Relaxed structures: amorphous SiO2/HfO2 with an oxide layer of 75% Ra and 25% Sc

Each slab has the added oxide between SiO2 below and HfO2 above. Learned potentials melted, quenched and relaxed it. DFT then relaxed only its middle, for up to 12 steps.

A slab (Hf24O105Ra6Sc2Si24), relaxed in r2SCAN:
161
Lattice="10.5 0 0 0 10.5 0 0 0 30" pbc="T T F"
O 6.786 10.088 5.315
O 1.712 0.873 5.443
O 9.535 0.22 5.52
O 4.285 0.281 5.508
O 4.627 8.132 5.574
O 4.343 5.45 5.822
O 7.779 2.079 5.874
O 3.583 2.873 5.867
O 2.183 6.984 5.889
Si 5.308 9.598 5.925
Si 8.001 0.454 6.053
Si 3.167 1.306 6.075
O 9.868 6.897 6.199
Si 0.483 0.132 6.255
Si 3.774 6.914 6.286
O 8.024 4.979 6.466
O 0.832 9.074 6.528
Si 4.42 4.039 6.649
Si 0.841 7.464 6.677
Si 7.532 3.424 6.798
O 5.934 3.531 6.856
Si 8.569 6.41 7.088
O 7.524 7.674 7.33
O 5.565 9.463 7.522
O 7.997 10.326 7.582
O 0.487 0.898 7.701
O 3.092 1.121 7.681
O 3.866 6.94 7.93
O 8.294 2.97 8.149
Si 7.041 9.083 8.084
O 3.903 4.361 8.164
O 1.005 6.893 8.201
Si 1.804 0.98 8.646
O 9.058 6.115 8.599
Si 3.947 5.738 9.037
Si 0.02 6.152 9.248
O 0.487 4.612 9.281
O 1.532 2.276 9.641
O 7.149 8.704 9.636
O 2.314 10.319 9.63
Si 8.073 2.853 9.741
O 5.384 5.635 9.736
O 7.245 1.484 10.004
Si 0.484 3.328 10.228
O 2.843 5.944 10.187
O 9.527 2.656 10.427
O 7.453 4.201 10.454
O 10.425 6.841 10.711
O 10.128 9.581 10.813
Si 6.355 5.311 10.968
Sc 3.549 9.701 11.011
Si 6.859 8.451 11.222
O 1.951 8.208 11.301
O 5.795 9.939 11.262
Si 6.535 0.955 11.375
O 5.253 1.958 11.443
O 6.876 6.781 11.416
Si 0.295 8.269 11.444
Si 2.97 6.945 11.465
O 4.329 7.765 11.538
O 0.714 3.967 11.743
O 3.185 3.549 11.824
O 5.608 4.509 12.217
Si 4.684 3.146 12.384
O 7.812 8.923 12.383
Sc 9.4 10.187 12.542
O 7.581 1.102 12.593
Si 2.032 4.412 12.565
O 3.159 0.049 12.667
O 2.426 5.983 12.693
O 0.006 8.454 13.023
O 0.306 1.107 13.286
Hf 2.261 1.474 13.631
O 4.32 2.524 13.802
Ra 9.141 3.089 13.915
O 1.714 3.762 14.052
Ra 5.446 0.172 14.798
Ra 1.738 8.404 15.235
O 2.565 0.647 15.285
Si 1.873 4.154 15.739
O 2.167 5.711 15.868
O 7.791 0.357 16.034
O 2.853 3.062 16.345
O 5.927 2.15 16.413
O 8.517 2.893 16.418
O 0.393 4.003 16.406
Si 7.419 1.733 16.782
O 0.005 7.393 16.813
O 0.302 1.092 17.045
Hf 2.339 1.191 17.356
O 2.701 9.778 17.458
Ra 4.887 4.204 17.709
Hf 0.544 5.772 17.661
Ra 9.254 9.427 17.881
Hf 9.923 2.596 17.993
O 7.776 1.721 18.43
O 2.263 5.305 18.498
O 9.635 4.598 18.565
O 3.901 1.674 18.7
O 1.399 2.389 18.924
O 6.883 8.898 18.924
Ra 3.75 8.892 19.593
O 7.347 5.567 19.71
O 0.341 6.553 19.776
O 9.678 1.948 19.963
O 4.261 5.649 20.006
O 0.575 9.503 20.003
Hf 2.243 5.348 20.441
Hf 9.195 5.346 20.436
Hf 7.62 1.911 20.491
O 5.879 3.194 20.465
Hf 4.348 1.832 20.592
O 5.83 0.42 20.67
Hf 1 2.224 20.841
Hf 6.951 9.073 20.768
O 0.56 4.155 20.932
Hf 5.889 5.487 21.009
O 2.773 0.64 21.202
O 2.989 3.485 21.193
O 8.806 7.404 21.207
Hf 0.374 8.137 21.18
O 8.28 0.124 21.273
O 8.29 3.702 21.312
O 2.312 7.246 21.286
O 5.961 7.424 21.303
O 4.495 1.994 22.879
O 9.745 1.99 22.875
O 4.495 5.492 22.877
O 9.744 5.489 22.876
O 4.495 8.991 22.878
O 9.744 8.988 22.876
O 1.966 1.99 23.074
O 7.217 1.989 23.073
O 1.967 5.492 23.073
O 7.215 5.489 23.071
O 1.966 8.992 23.073
O 7.215 8.99 23.071
Hf 3.079 0.241 23.362
Hf 8.329 0.239 23.358
Hf 3.079 3.743 23.362
Hf 8.33 3.74 23.358
Hf 3.08 7.242 23.361
Hf 8.329 7.24 23.358
Hf 0.492 1.989 24.462
Hf 5.744 1.99 24.463
Hf 0.492 5.489 24.461
Hf 5.743 5.489 24.462
Hf 0.493 8.989 24.462
Hf 5.743 8.989 24.462
O 4.445 0.243 24.836
O 9.695 0.242 24.833
O 4.445 3.746 24.837
O 9.695 3.741 24.834
O 4.446 7.242 24.837
O 9.695 7.24 24.833
O 1.637 0.239 24.886
O 6.888 0.239 24.884
O 1.636 3.74 24.884
O 6.888 3.739 24.884
O 1.637 7.24 24.885
O 6.888 7.239 24.881

A slab (Hf24O105Ra6Sc2Si24), relaxed in r2SCAN:
161
Lattice="10.5 0 0 0 10.5 0 0 0 29" pbc="T T F"
O 10.209 9.089 5.021
O 7.659 10.104 5.011
O 9.969 1.146 5.108
O 5.818 1.536 5.126
O 5.078 9.391 5.086
O 4.571 6.675 5.202
O 2.568 8.235 5.221
O 1.618 2.688 5.371
Si 9.177 10.267 5.541
Si 6.171 0 5.587
O 4.926 4.071 5.573
O 2.42 5.132 5.612
Si 4.148 8.184 5.675
Si 1.2 8.951 5.735
O 1.77 10.483 5.747
O 7.561 3.459 5.761
Si 0.911 1.338 5.877
Si 6.017 2.934 5.965
Si 4.015 5.354 5.99
Si 1.333 4.062 6.206
O 10.188 4.301 6.213
Si 8.727 3.839 6.85
O 0.701 8.116 7.039
O 6.209 0.022 7.217
O 9.097 10.41 7.181
O 4.386 8.223 7.298
O 0.667 1.459 7.477
O 5.759 2.565 7.536
O 4.184 5.686 7.599
O 1.819 3.884 7.727
O 8.077 5.046 7.711
O 8.884 2.545 7.823
Si 9.695 1.157 8.067
Si 5.887 1.155 8.327
Si 4.749 7.035 8.358
O 6.361 6.863 8.568
Si 0.97 7.788 8.574
O 4.33 0.626 8.719
O 0.763 6.188 8.733
Si 7.288 5.623 9.007
O 2.46 8.217 9.015
Si 1.476 4.737 9.114
O 9.778 0.743 9.621
O 0.142 8.797 9.582
O 6.64 1.273 9.733
O 6.272 4.572 9.77
O 1.862 0.472 9.872
O 0.396 3.776 9.9
O 4.503 7.23 9.938
Si 3.459 0.399 10.045
O 2.655 5.036 10.145
O 8.397 6.039 10.112
Si 0.417 10.264 10.245
Si 3.196 7.988 10.443
O 3.648 9.495 10.935
O 4.229 1.418 11.091
Si 5.905 1.428 11.187
Si 5.866 4.47 11.346
Si 0.238 3.669 11.509
O 2.439 7.117 11.526
Si 8.509 5.645 11.694
O 6.208 2.909 11.785
O 4.372 4.771 11.795
O 9.243 4.178 11.894
Si 2.796 5.46 11.872
O 0.314 10.189 11.871
O 0.209 2.186 12.133
O 6.248 0.274 12.208
O 1.418 4.505 12.24
O 6.949 5.359 12.19
O 9.273 6.671 12.566
Si 0.8 0.897 12.949
Sc 4.178 0.072 13.057
O 2.378 0.95 13.108
O 3.066 5.821 13.525
Ra 8.871 8.898 13.615
Ra 7.932 2.164 13.92
O 4.096 9.03 14.245
O 10.482 0.742 14.345
O 5.058 1.046 14.523
Ra 3.629 3.315 14.747
Ra 0.388 5.702 14.737
Sc 4.306 6.971 14.689
O 0.776 8.394 14.687
O 5.308 5.336 15.101
O 1.019 3.14 15.339
O 8.672 6.968 15.48
O 7.926 4.016 15.626
O 6.064 7.901 15.588
Hf 5.616 9.882 15.608
O 7.46 10.473 15.555
Hf 7.137 5.795 15.801
O 2.507 0.408 16.112
Hf 1.876 8.987 16.057
Hf 0.726 1.542 16.256
O 3.084 7.298 16.285
O 0.336 9.57 17.348
Ra 8.313 8.642 17.472
O 5.133 10.255 17.52
O 9.977 1.782 17.822
O 1.99 2.226 17.82
O 1.347 5.949 17.848
O 7.13 5.865 17.778
Ra 7.535 2.672 18.013
Hf 3.338 0.706 18.16
O 2.627 9.072 18.198
O 4.575 2.431 18.256
Hf 3.107 6.915 18.269
O 4.869 7.746 18.844
O 4.195 5.267 18.922
Hf 0.657 2.542 19.32
O 9.942 7.702 19.303
Hf 0.89 9.167 19.289
O 9.898 4.139 19.351
Hf 6.065 6.149 19.379
Hf 0.271 5.92 19.468
Hf 5.65 9.619 19.547
O 7.119 0.371 19.835
O 1.476 0.593 19.807
Hf 4.37 3.433 19.826
O 4.158 0.355 19.915
O 6.337 4.124 19.92
O 1.915 7.422 19.945
O 2.152 3.896 19.98
O 7.061 7.777 19.991
O 0.519 2.355 21.568
O 5.77 2.357 21.572
O 0.525 5.858 21.571
O 5.773 5.856 21.572
O 0.522 9.36 21.571
O 5.773 9.358 21.573
O 3.048 2.357 21.77
O 8.299 2.356 21.768
O 3.052 5.855 21.769
O 8.301 5.856 21.766
O 3.051 9.357 21.769
O 8.3 9.357 21.775
Hf 1.937 0.605 22.054
Hf 7.188 0.606 22.058
Hf 1.938 4.106 22.055
Hf 7.187 4.106 22.055
Hf 1.939 7.606 22.055
Hf 7.189 7.606 22.057
Hf 4.523 2.356 23.159
Hf 9.774 2.355 23.156
Hf 4.525 5.855 23.158
Hf 9.774 5.855 23.156
Hf 4.525 9.356 23.158
Hf 9.777 9.355 23.159
O 0.573 0.607 23.528
O 5.821 0.608 23.53
O 0.57 4.106 23.526
O 5.82 4.105 23.529
O 0.572 7.607 23.527
O 5.822 7.604 23.529
O 3.379 0.607 23.581
O 8.631 0.608 23.583
O 3.378 4.107 23.584
O 8.629 4.106 23.579
O 3.381 7.607 23.58
O 8.63 7.603 23.583

A slab (Hf24O105Ra6Sc2Si24), relaxed in r2SCAN:
161
Lattice="10.5 0 0 0 10.5 0 0 0 30" pbc="T T F"
O 7.376 3.233 5.109
O 6.539 0.26 5.517
Si 7.037 1.801 5.894
O 9.09 5.178 6.009
O 6.461 5.6 6.063
Si 7.638 4.477 6.15
O 8.537 1.467 6.422
O 4.227 7.091 6.523
O 10.352 9.984 6.479
O 5.668 2.308 6.634
O 6.605 8.215 6.582
O 0.634 2.072 6.702
O 10.481 7.232 6.737
Si 6.073 9.755 6.734
Si 5.798 6.813 6.892
O 4.453 9.65 6.871
Si 9.944 0.983 7.009
O 2.06 8.692 7.004
O 3.15 3.108 7.099
O 0.946 4.693 7.111
Si 10.15 5.696 7.135
Si 3.575 8.362 7.341
Si 0.469 8.68 7.255
Si 1.544 3.213 7.44
O 7.687 3.846 7.648
Si 4.573 2.698 7.76
O 6.627 10.364 8.149
O 5.784 6.479 8.499
O 9.738 0.863 8.609
O 9.519 5.755 8.628
O 4.537 1.378 8.716
O 5.279 3.87 8.675
O 0.088 8.867 8.836
O 3.736 7.984 8.93
O 1.504 2.949 9.028
Si 6.876 3.673 9.033
Si 5.978 0.838 9.281
O 6.946 2.126 9.494
O 9.608 3.316 9.666
Si 4.893 7.099 9.702
Si 10.067 10.178 9.706
Si 9.146 4.869 9.913
O 7.533 4.746 10.026
Si 0.359 2.368 10.134
O 0.643 0.774 10.453
Sc 3.275 4.383 10.48
O 5.831 8.085 10.549
O 4.394 5.922 10.629
O 5.858 0.146 10.75
O 8.953 9.813 10.72
O 1.719 5.505 10.791
O 9.706 5.569 11.257
Si 5.84 9.27 11.613
O 0.433 2.933 11.669
Si 0.671 5.937 11.885
O 3.617 3.335 12.006
O 6.441 3.894 12.244
O 0.764 7.431 12.512
O 4.538 9.276 12.597
O 7.074 8.939 12.66
O 7.693 6.343 12.966
Si 10.387 3.518 13.063
Si 7.346 4.77 13.238
O 0.78 4.904 13.245
Ra 9.421 10.305 13.161
O 8.817 3.928 13.422
Hf 4.85 3.613 13.511
Si 7.18 7.673 13.751
O 3.047 7.49 13.871
Si 1.462 7.956 13.929
Si 4.331 8.5 14.031
O 0.157 2.328 14.133
O 1.261 9.506 14.185
O 5.634 7.538 14.296
O 6.271 4.853 14.475
O 5.484 2.075 14.571
O 3.38 4.143 14.882
O 8.12 8.082 14.978
O 0.862 6.992 15.091
O 7.928 1.015 15.164
O 4.219 9.478 15.283
Hf 1.784 5.217 15.405
Ra 2.519 0.86 15.671
Si 6.685 1.929 15.683
Hf 9.424 2.679 15.751
O 0.125 4.327 16.04
O 7.537 3.292 16.062
Ra 6.484 9.351 16.803
O 5.903 1.408 17.006
O 10.132 1.493 17.01
Ra 5.407 4.658 17.121
O 2.509 5.905 17.072
Ra 9.565 6.583 17.144
O 7.232 3.024 18.756
O 4.233 0.257 18.879
O 7.882 0.408 18.88
O 0.968 0.048 19.024
Sc 9.91 1.424 19.009
O 4.192 2.808 18.996
O 7.922 5.593 19.02
O 1.099 2.587 19.082
O 0.616 5.225 19.084
Hf 2.312 6.159 19.08
Hf 5.913 1.56 19.229
O 4.247 5.601 19.294
Hf 2.641 1.35 19.631
O 1.87 7.979 19.624
O 6.957 8.284 19.649
Hf 7.715 3.914 20.442
O 9.452 8.251 20.395
Ra 4.44 8.529 20.42
O 9.448 2.89 20.454
Hf 7.984 6.775 20.549
Hf 7.92 9.851 20.52
Hf 0.714 3.932 20.613
Hf 0.742 9.346 20.601
Hf 4.235 4.061 20.659
O 5.948 2.922 20.887
O 9.692 0.25 21.048
O 6.186 0.25 20.989
O 2.615 2.833 21.043
O 2.447 0.006 21.137
O 2.442 5.377 21.06
O 6.327 5.608 21.148
O 9.422 5.414 21.179
O 0.825 4.193 22.766
O 4.319 4.194 22.765
O 7.822 4.198 22.76
O 0.819 9.444 22.762
O 4.328 9.445 22.761
O 7.818 9.446 22.763
O 7.822 1.474 22.947
O 0.821 1.469 22.962
O 4.324 1.469 22.956
O 0.824 6.719 22.958
O 4.322 6.721 22.954
O 7.821 6.722 22.955
Hf 2.571 0.357 23.245
Hf 6.074 0.354 23.245
Hf 9.569 0.356 23.246
Hf 6.071 5.606 23.245
Hf 9.571 5.608 23.245
Hf 2.572 5.604 23.25
Hf 0.822 2.942 24.35
Hf 4.324 2.939 24.347
Hf 7.822 2.941 24.342
Hf 0.822 8.191 24.346
Hf 4.323 8.19 24.345
Hf 7.821 8.191 24.347
O 2.571 4.232 24.724
O 6.07 4.231 24.716
O 9.57 4.234 24.717
O 2.572 9.483 24.714
O 6.071 9.483 24.721
O 9.567 9.484 24.718
O 2.573 1.791 24.773
O 6.076 1.79 24.77
O 9.567 1.793 24.773
O 2.574 7.043 24.773
O 6.07 7.04 24.772
O 9.572 7.042 24.771

A slab (Hf24O105Ra6Sc2Si24), relaxed in r2SCAN:
161
Lattice="10.5 0 0 0 10.5 0 0 0 30" pbc="T T F"
O 6.931 1.698 5.341
O 6.355 4.455 5.57
O 7.755 9.486 5.565
O 8.863 3.273 5.69
O 6.727 7.056 5.84
O 9.401 7.14 5.928
Si 7.271 3.165 5.985
Si 6.895 0.259 6.142
O 5.298 10.439 6.144
O 0.881 2.665 6.178
Si 8.002 7.991 6.227
O 4.234 6.1 6.255
Si 5.842 5.8 6.386
O 1.516 6.285 6.394
O 3.029 1.208 6.763
Si 10.006 3.238 6.827
O 3.01 3.944 6.785
Si 10.464 6.344 6.934
Si 2.876 5.554 6.979
Si 2.219 2.569 7.097
Si 4.367 0.51 7.348
O 10.113 4.796 7.273
O 7.133 3.147 7.597
O 7.339 0.576 7.701
O 8.03 8.326 7.811
O 6.109 5.636 7.973
O 9.803 2.257 8.145
O 5.075 1.674 8.251
O 4.183 9.731 8.31
O 10.271 7.116 8.358
Si 6.678 1.872 8.468
O 2.779 5.827 8.578
O 1.797 2.549 8.677
Si 8.895 7.682 9.016
Si 6.36 5.859 9.563
Si 9.746 2.158 9.721
O 7.785 6.657 9.693
O 2.863 8.255 9.825
O 9.011 0.754 9.926
Si 3.223 6.671 9.893
Si 3.68 9.655 9.866
O 6.765 2.124 10.022
O 4.904 6.473 10.103
O 2.77 0.504 10.169
Si 2.104 2.007 10.222
O 8.969 3.506 10.184
O 9.344 8.677 10.183
O 6.592 4.611 10.639
O 0.529 2.019 10.704
Si 7.525 3.251 10.912
O 4.867 9.428 10.932
Si 8.885 10.03 10.947
O 2.408 6.101 11.138
O 2.787 2.985 11.318
O 7.356 9.973 11.372
Si 6.002 9.47 12.13
O 9.975 10.305 12.14
O 7.859 2.557 12.301
Sc 0.785 5.934 12.363
O 6.474 7.936 12.66
Ra 4.776 5.672 12.9
O 0.504 7.811 12.919
Si 2.528 3.254 13.002
O 9.754 4.38 12.974
Sc 9.921 2.224 13.077
O 1.335 2.277 13.429
O 2.034 4.819 13.356
Si 10.289 9.195 13.388
O 5.532 10.296 13.366
O 8.574 6.506 13.546
O 3.974 3.192 13.675
O 8.688 8.989 13.782
Si 7.607 7.783 13.891
O 6.978 4.554 13.988
Si 8.539 4.932 13.955
Ra 6.144 1.984 14.451
O 0.447 9.99 14.573
O 9.043 2.091 14.832
O 6.978 7.744 15.335
O 9.098 4.643 15.513
Si 9.046 3.072 16.163
Ra 2.307 9.926 16.394
Ra 8.797 9.962 16.431
Ra 1.416 5.811 16.535
O 7.573 2.845 16.852
Ra 6.671 5.595 16.858
O 10.394 2.836 16.994
O 3.445 7.653 17.069
O 0.116 8.133 17.093
O 5.287 3.95 18.725
O 1.946 1.411 18.824
O 1.937 3.951 18.756
O 5.46 9.169 18.842
O 8.856 1.382 18.855
O 5.301 1.456 18.853
O 8.848 3.938 18.89
O 1.729 6.644 18.945
O 8.627 6.66 18.862
O 1.887 9.177 18.869
O 8.71 9.181 18.919
O 5.486 6.666 18.955
Hf 3.647 7.929 19.028
Hf 7.127 2.717 19.119
Hf 0.11 2.753 19.103
Hf 0.091 8.026 19.099
Hf 3.611 2.741 19.285
Hf 7.074 8.04 19.48
Hf 1.873 0.068 20.395
Hf 5.335 0.088 20.39
Hf 8.861 0.12 20.439
Hf 1.836 5.322 20.432
Hf 5.322 5.298 20.437
Hf 8.853 5.334 20.404
O 0.133 4.192 20.577
O 7.052 4.192 20.561
O 0.095 9.496 20.572
O 3.634 9.477 20.572
O 3.599 4.159 20.708
O 0.107 1.506 20.812
O 7.107 1.514 20.805
O 0.014 6.719 20.839
O 3.597 6.693 20.793
O 7.078 9.486 20.845
O 3.602 1.493 20.881
O 7.089 6.693 20.964
O 1.838 0.34 22.546
O 5.341 0.341 22.546
O 8.836 0.335 22.543
O 1.832 5.589 22.544
O 5.339 5.591 22.541
O 8.841 5.584 22.542
O 1.839 2.865 22.735
O 5.338 2.867 22.732
O 8.838 2.86 22.738
O 1.838 8.115 22.735
O 5.338 8.117 22.733
O 8.84 8.112 22.735
Hf 0.088 1.747 23.027
Hf 3.588 1.75 23.027
Hf 7.087 1.747 23.028
Hf 0.087 6.995 23.028
Hf 3.587 7.001 23.024
Hf 7.087 6.999 23.023
Hf 1.838 4.333 24.126
Hf 5.338 4.334 24.123
Hf 8.838 4.332 24.126
Hf 1.838 9.582 24.128
Hf 5.339 9.583 24.126
Hf 8.838 9.581 24.126
O 0.086 0.372 24.498
O 3.588 0.375 24.498
O 7.088 0.374 24.502
O 0.085 5.623 24.503
O 3.586 5.625 24.494
O 7.087 5.626 24.494
O 7.087 8.433 24.549
O 0.089 3.182 24.553
O 3.589 3.184 24.552
O 7.085 3.185 24.553
O 0.089 8.431 24.554
O 3.589 8.433 24.554

A slab (Hf24O105Ra6Sc2Si24), relaxed in r2SCAN:
161
Lattice="10.5 0 0 0 10.5 0 0 0 30" pbc="T T F"
O 0.493 5.216 5.23
O 2.573 7.153 5.418
O 10.473 7.84 5.673
O 10.097 2.412 5.834
Si 1.056 6.641 5.856
O 5.292 7.533 5.938
O 3.752 9.564 5.97
O 7.954 8.522 6.083
Si 0.107 3.94 6.222
O 7.368 5.939 6.298
Si 3.743 7.962 6.27
O 5.491 1.182 6.437
Si 6.806 7.455 6.553
Si 9.496 8.738 6.625
O 10.063 10.273 6.56
O 2.925 1.389 6.709
Si 4.159 0.345 6.862
Si 9.605 1.288 6.942
O 1.523 3.655 6.926
O 8.011 1.134 6.97
O 6.892 3.44 7.09
O 9.396 4.462 7.16
Si 7.82 4.749 7.323
Si 6.64 1.864 7.368
O 1.114 6.364 7.448
Si 2.595 2.684 7.6
O 3.295 7.754 7.835
O 3.906 3.559 7.919
O 6.683 7.696 8.165
O 9.544 8.254 8.187
O 10.08 1.79 8.436
O 5.128 5.672 8.387
O 4.412 10.347 8.399
Si 2.109 6.927 8.58
O 7.615 5.301 8.842
O 6.284 1.548 8.933
O 2.072 2.208 9.036
Si 4.027 4.717 9.04
Si 6.416 6.373 9.05
O 2.699 5.619 9.288
Si 5.516 0.28 9.605
Si 0.577 2.311 9.602
O 1.211 7.846 9.664
Si 10.057 8.25 9.7
O 0.311 3.849 10.126
O 6.83 9.913 10.128
O 9.57 9.7 10.222
O 4.321 4.045 10.483
O 6.09 6.643 10.58
O 9.341 7.191 10.696
O 0.521 1.402 10.922
O 4.638 0.45 10.979
Si 8.196 10.144 11.035
O 4.259 8.404 11.29
O 8.454 1.23 11.401
Si 4.94 6.976 11.64
Si 0.558 4.196 11.716
O 3.523 6.129 11.733
Si 3.648 4.455 11.923
Si 9.895 1.623 12.081
O 2.13 3.914 12.093
O 0.289 5.726 12.152
Si 4.369 9.845 12.165
Si 9.701 6.968 12.295
Sc 2.178 7.918 12.409
O 8.168 9.3 12.392
O 10.046 3.201 12.516
O 0.205 8.203 12.792
O 2.889 9.747 12.834
O 5.626 6.83 13.048
O 4.646 4.193 13.123
O 10.214 0.705 13.32
O 8.521 6.777 13.343
O 5.49 9.669 13.297
Sc 7.052 8.251 13.717
O 2.422 7.198 14.191
Hf 9.938 9.6 14.411
Hf 5.602 5.299 14.621
O 8.168 9.217 15.124
O 6.168 7.093 15.412
Si 1.459 6.975 15.504
O 0.552 5.669 15.612
O 0.573 8.361 15.704
Ra 4.176 8.93 15.653
O 6.862 4.374 15.848
O 10.358 0.345 15.943
O 4.268 4.679 15.9
Ra 1.852 3.681 16.66
Ra 8.594 6.786 16.688
O 2.555 6.974 16.721
Ra 7.936 0.957 17.098
O 2.587 0.052 17.364
Hf 5.625 4.419 17.506
Hf 0.498 9.981 17.622
O 9.251 9.209 18.036
O 5.728 0.24 18.382
O 3.905 5.008 18.508
O 6.698 5.689 18.5
O 0.138 1.179 18.747
O 6.38 3.026 18.691
Hf 2.747 6.646 18.677
O 4.338 8.252 18.76
O 1.362 8.381 18.871
Hf 3.816 10.394 18.871
O 1.17 5.29 19.065
O 4.065 1.619 19.786
O 8.085 0.946 20.093
Hf 6.086 1.435 20.163
O 8.863 3.551 20.179
Hf 7.164 4.77 20.221
O 8.687 6.066 20.196
Hf 9.894 1.621 20.546
Ra 8.338 8.663 20.528
Hf 10.327 5.04 20.587
O 3.053 7.017 20.701
O 3.164 9.659 20.691
Ra 3.281 3.806 20.846
Hf 4.729 8.182 20.783
Hf 1.511 8.572 20.821
O 5.851 10.005 21.122
O 0.649 3.19 21.233
O 6.063 3.256 21.23
O 6.018 6.664 21.168
O 0.352 10.223 21.186
O 0.534 6.821 21.317
O 4.506 1.459 22.903
O 9.756 1.456 22.899
O 4.506 4.963 22.905
O 9.758 4.957 22.895
O 4.505 8.459 22.905
O 9.755 8.456 22.896
O 1.786 1.455 23.102
O 7.035 1.455 23.089
O 1.787 4.954 23.099
O 7.036 4.955 23.09
O 1.786 8.457 23.101
O 7.032 8.453 23.097
Hf 0.673 3.205 23.384
Hf 5.921 3.205 23.38
Hf 0.673 6.705 23.381
Hf 5.919 6.703 23.388
Hf 0.672 10.204 23.384
Hf 5.921 10.205 23.383
Hf 3.26 1.455 24.49
Hf 8.507 1.453 24.481
Hf 3.258 4.955 24.491
Hf 8.509 4.953 24.48
Hf 3.258 8.455 24.492
Hf 8.51 8.452 24.482
O 2.113 3.205 24.916
O 4.556 3.208 24.857
O 7.362 3.203 24.904
O 9.804 3.208 24.855
O 2.113 6.706 24.911
O 4.556 6.706 24.867
O 7.363 6.701 24.91
O 9.805 6.703 24.852
O 2.114 10.206 24.915
O 4.557 10.208 24.861
O 7.364 10.206 24.904
O 9.805 10.201 24.855

A slab (Hf24O105Ra6Sc2Si24), relaxed in r2SCAN:
161
Lattice="10.5 0 0 0 10.5 0 0 0 30" pbc="T T F"
O 1.396 0.926 5.337
O 4.021 1.155 5.379
O 2.792 8.955 5.384
O 6.609 2.054 5.533
O 0.823 3.657 5.643
Si 2.76 0.124 5.798
O 9.337 1.757 5.785
O 4.261 6.503 5.834
O 4.731 3.863 5.908
Si 0.438 2.083 6.027
Si 5.057 2.26 6.065
O 1.676 6.366 6.232
Si 2.963 7.455 6.215
O 9.622 5.495 6.444
Si 7.914 2.068 6.538
Si 0.707 5.04 6.581
Si 5.08 5.308 6.633
O 6.716 5.609 6.645
O 10.058 9.851 6.992
O 8.079 3.522 7.242
Si 8.201 5.135 7.214
O 2.84 0.066 7.417
O 0.707 1.94 7.609
O 7.493 1.018 7.728
O 5.08 1.998 7.678
O 3.342 8.028 7.692
O 5.368 9.921 7.992
O 1.086 4.467 8.094
O 4.499 5.243 8.162
Si 3.788 9.513 8.185
Si 6.01 0.874 8.407
Si 9.995 9.477 8.45
O 8.447 5.785 8.671
Si 0.792 3.009 8.812
O 8.937 8.31 8.899
O 0.946 8.905 9.084
O 9.584 0.088 9.644
O 2.223 3.055 9.647
Si 4.218 5.741 9.643
O 2.747 6.433 9.665
Si 8.968 6.936 9.655
O 3.433 9.509 9.784
O 5.92 1.211 9.975
O 10.371 2.504 10.108
O 10.442 6.495 10.207
O 5.477 6.596 10.204
Si 1.904 9.319 10.292
Si 10.447 0.932 10.643
O 4.085 4.52 10.749
Si 1.48 6.579 10.667
O 1.415 0.266 10.878
Si 2.611 3.862 10.975
O 7.968 7.031 10.965
Si 6.576 6.309 11.374
O 1.74 8.051 11.376
Si 5.87 1.042 11.545
O 6.998 4.709 11.471
O 1.63 5.138 11.509
O 7.307 0.38 11.95
O 9.921 0.873 12.237
O 2.555 2.885 12.226
O 4.68 0.347 12.308
O 5.853 2.543 12.358
O 8.392 2.756 12.737
Si 7.04 3.654 12.667
O 5.959 6.702 12.81
Si 8.43 1.111 12.858
Sc 3.897 1.976 13.383
Ra 0.563 3.638 13.719
O 6.904 4.361 14.116
Sc 4.806 5.406 14.053
O 2.263 1.071 14.235
O 3.386 6.822 14.163
O 8.305 0.52 14.32
Ra 6.134 9.051 14.267
O 3.981 3.685 14.533
Ra 0.114 10.188 14.966
O 4.679 0.811 15.115
Si 2.667 7.613 15.345
O 2.946 9.257 15.338
O 1.019 7.469 15.37
Si 3.147 0.422 15.454
O 8.185 6.991 15.71
O 5.6 5.649 15.878
O 9.683 4.941 15.991
Hf 7.626 5.067 15.988
O 10.251 2.134 16.414
Hf 9.996 6.887 16.562
O 2.59 1 16.825
O 3.228 7.119 16.784
O 7.527 3.173 16.863
Ra 4.97 2.72 17.019
O 5.719 8.585 17.15
O 9.707 8.763 17.334
Hf 5.091 6.649 17.516
Hf 8.815 1.916 17.626
Ra 1.578 3.882 17.56
O 7.045 5.805 18.129
O 0.26 6.15 18.296
Ra 2.099 9.214 18.267
O 4.01 5.18 18.501
O 7.467 0.38 18.581
O 10.453 0.518 18.67
O 4.293 0.149 18.807
Hf 5.85 9.351 18.969
Hf 9.156 9.402 19.157
O 8.913 2.568 19.537
O 4.995 7.576 19.461
O 7.544 8.248 19.663
O 2.218 2.355 19.75
O 5.58 2.433 19.967
Hf 7.353 6.252 20.101
O 2.355 7.397 20.062
O 10.39 8.328 20.118
Hf 3.928 1.332 20.337
Hf 3.772 6.048 20.301
Hf 0.552 6.485 20.287
Hf 0.592 1.313 20.362
Hf 7.321 1.527 20.411
O 9.114 5.549 20.707
O 2.092 0.072 20.808
O 2.041 5.038 20.81
O 5.722 5.345 20.84
O 5.811 10.493 20.838
O 9.081 0.219 20.852
O 0.397 1.235 22.458
O 3.907 1.235 22.46
O 7.397 1.235 22.461
O 0.401 6.486 22.458
O 3.905 6.484 22.459
O 7.399 6.485 22.459
O 0.401 3.955 22.647
O 3.903 3.954 22.649
O 7.405 3.955 22.651
O 0.397 9.206 22.661
O 3.901 9.205 22.658
O 7.395 9.204 22.66
Hf 2.153 5.069 22.936
Hf 5.654 5.072 22.936
Hf 9.153 5.07 22.937
Hf 2.149 10.317 22.942
Hf 5.649 10.322 22.948
Hf 9.146 10.318 22.945
Hf 0.399 2.482 24.041
Hf 3.901 2.483 24.043
Hf 7.401 2.484 24.045
Hf 0.398 7.729 24.047
Hf 3.899 7.73 24.047
Hf 7.396 7.729 24.049
O 2.149 1.183 24.414
O 5.65 1.187 24.424
O 9.146 1.184 24.417
O 2.149 6.43 24.414
O 5.65 6.432 24.418
O 9.15 6.432 24.416
O 2.15 3.625 24.461
O 5.652 3.63 24.462
O 9.154 3.627 24.467
O 2.149 8.873 24.47
O 5.646 8.876 24.476
O 9.145 8.873 24.472
